Relaxed surfaces of N7Y7In (P4/nmm)

Miller indices refer to the conventional cell with roughly a = 3.5 Å, c = 38.9 Å. A slab's termination, or an adsorbate's site, needn't be the most stable one. Unless it was free, the lattice is the bulk crystal's, which may come from another functional.

A (001) slab (2 In, 14 N and 14 Y atoms), relaxed in r2SCAN:
30
Lattice="3.4507 0 0 0 3.4507 0 0 0 51.943" pbc="T T F"
In 0.863 0.863 7.694
N 0.863 0.863 10.112
Y 2.588 2.588 10.093
Y 0.863 0.863 12.506
N 2.588 2.588 12.454
N 0.863 0.863 14.933
Y 2.588 2.588 14.955
Y 0.863 0.863 17.401
N 2.588 2.588 17.381
N 0.863 0.863 19.837
Y 2.588 2.588 19.849
Y 0.863 0.863 22.298
N 2.588 2.588 22.29
N 0.863 0.863 24.744
Y 2.588 2.588 24.747
Y 0.863 0.863 27.196
N 2.588 2.588 27.199
Y 2.588 2.588 29.645
N 0.863 0.863 29.653
Y 0.863 0.863 32.094
N 2.588 2.588 32.106
Y 2.588 2.588 34.542
N 0.863 0.863 34.562
Y 0.863 0.863 36.988
N 2.588 2.588 37.01
Y 2.588 2.588 39.437
N 0.863 0.863 39.489
Y 0.863 0.863 41.85
N 2.588 2.588 41.831
In 2.588 2.588 44.249

A (110) slab (10 In, 70 N and 70 Y atoms), relaxed in r2SCAN:
150
Lattice="4.88 0 0 0 39.6889 0 0 0 25.0601" pbc="T T F"
Y 0 1.215 7.685
N 2.44 1.218 7.728
Y 2.44 3.646 7.686
N 0 3.656 7.728
Y 0 6.077 7.686
N 2.44 6.091 7.728
N 0 8.535 7.729
Y 2.44 8.509 7.689
Y 0 10.932 7.697
N 2.44 10.961 7.738
N 0 13.438 7.742
Y 2.44 13.373 7.708
Y 0 26.316 7.708
N 2.44 26.251 7.742
N 0 28.728 7.738
Y 2.44 28.756 7.697
Y 0 31.18 7.689
N 2.44 31.154 7.729
N 0 33.598 7.728
Y 2.44 33.612 7.686
Y 0 36.043 7.686
N 2.44 36.033 7.728
N 0 38.471 7.728
Y 2.44 38.474 7.685
Y 0 15.723 7.766
N 2.44 15.739 7.819
N 0 23.95 7.819
Y 2.44 23.966 7.766
In 2.44 18.269 7.865
In 0 21.42 7.865
N 0 1.217 10.056
Y 2.44 1.215 10.076
Y 0 3.646 10.077
N 2.44 3.65 10.055
N 0 6.083 10.055
Y 2.44 6.077 10.077
Y 0 8.506 10.08
N 2.44 8.515 10.056
N 0 10.944 10.058
Y 2.44 10.939 10.084
Y 0 13.364 10.112
N 2.44 13.393 10.078
N 0 15.736 10.089
Y 2.44 15.784 10.121
Y 0 23.905 10.121
N 2.44 23.953 10.089
N 0 26.296 10.078
Y 2.44 26.325 10.112
N 2.44 28.745 10.058
Y 0 28.75 10.084
N 0 31.174 10.056
Y 2.44 31.183 10.08
Y 0 33.612 10.077
N 2.44 33.606 10.055
N 0 36.039 10.055
Y 2.44 36.043 10.077
Y 0 38.474 10.076
N 2.44 38.472 10.056
In 0 18.243 10.155
In 2.44 21.446 10.155
Y 0 1.215 12.53
N 2.44 1.217 12.53
Y 2.44 3.645 12.53
N 0 3.651 12.53
Y 0 6.075 12.53
N 2.44 6.082 12.53
N 0 8.517 12.53
Y 2.44 8.506 12.53
Y 0 10.932 12.53
N 2.44 10.936 12.53
N 0 13.399 12.53
Y 2.44 13.371 12.53
N 2.44 15.731 12.53
Y 0 15.806 12.53
In 2.44 18.202 12.53
In 0 21.487 12.53
Y 2.44 23.883 12.53
N 0 23.958 12.53
Y 0 26.318 12.53
N 2.44 26.29 12.53
N 0 28.753 12.53
Y 2.44 28.757 12.53
Y 0 31.183 12.53
N 2.44 31.172 12.53
N 0 33.607 12.53
Y 2.44 33.614 12.53
Y 0 36.044 12.53
N 2.44 36.038 12.53
N 0 38.472 12.53
Y 2.44 38.474 12.53
Y 0 13.364 14.948
Y 2.44 15.784 14.939
In 0 18.243 14.905
In 2.44 21.446 14.905
Y 0 23.905 14.939
Y 2.44 26.325 14.948
N 0 1.217 15.004
Y 2.44 1.215 14.984
Y 0 3.646 14.984
N 2.44 3.65 15.005
N 0 6.083 15.005
Y 2.44 6.077 14.983
Y 0 8.506 14.98
N 2.44 8.515 15.004
N 0 10.944 15.002
Y 2.44 10.939 14.976
N 2.44 13.393 14.982
N 0 15.736 14.971
N 2.44 23.953 14.971
N 0 26.296 14.982
N 2.44 28.745 15.002
Y 0 28.75 14.976
N 0 31.174 15.004
Y 2.44 31.183 14.98
Y 0 33.612 14.983
N 2.44 33.606 15.005
N 0 36.039 15.005
Y 2.44 36.043 14.984
Y 0 38.474 14.984
N 2.44 38.472 15.004
N 2.44 15.739 17.241
In 2.44 18.269 17.195
In 0 21.42 17.195
N 0 23.95 17.241
N 2.44 1.218 17.332
N 0 3.656 17.332
N 2.44 6.091 17.332
N 0 8.535 17.331
N 2.44 10.961 17.323
N 0 13.438 17.318
Y 0 15.723 17.294
Y 2.44 23.966 17.294
N 2.44 26.251 17.318
N 0 28.728 17.323
N 2.44 31.154 17.331
N 0 33.598 17.332
N 2.44 36.033 17.332
N 0 38.471 17.332
Y 0 1.215 17.375
Y 2.44 3.646 17.374
Y 0 6.077 17.374
Y 2.44 8.509 17.371
Y 0 10.932 17.363
Y 2.44 13.373 17.352
Y 0 26.316 17.352
Y 2.44 28.756 17.363
Y 0 31.18 17.371
Y 2.44 33.612 17.374
Y 0 36.043 17.374
Y 2.44 38.474 17.375
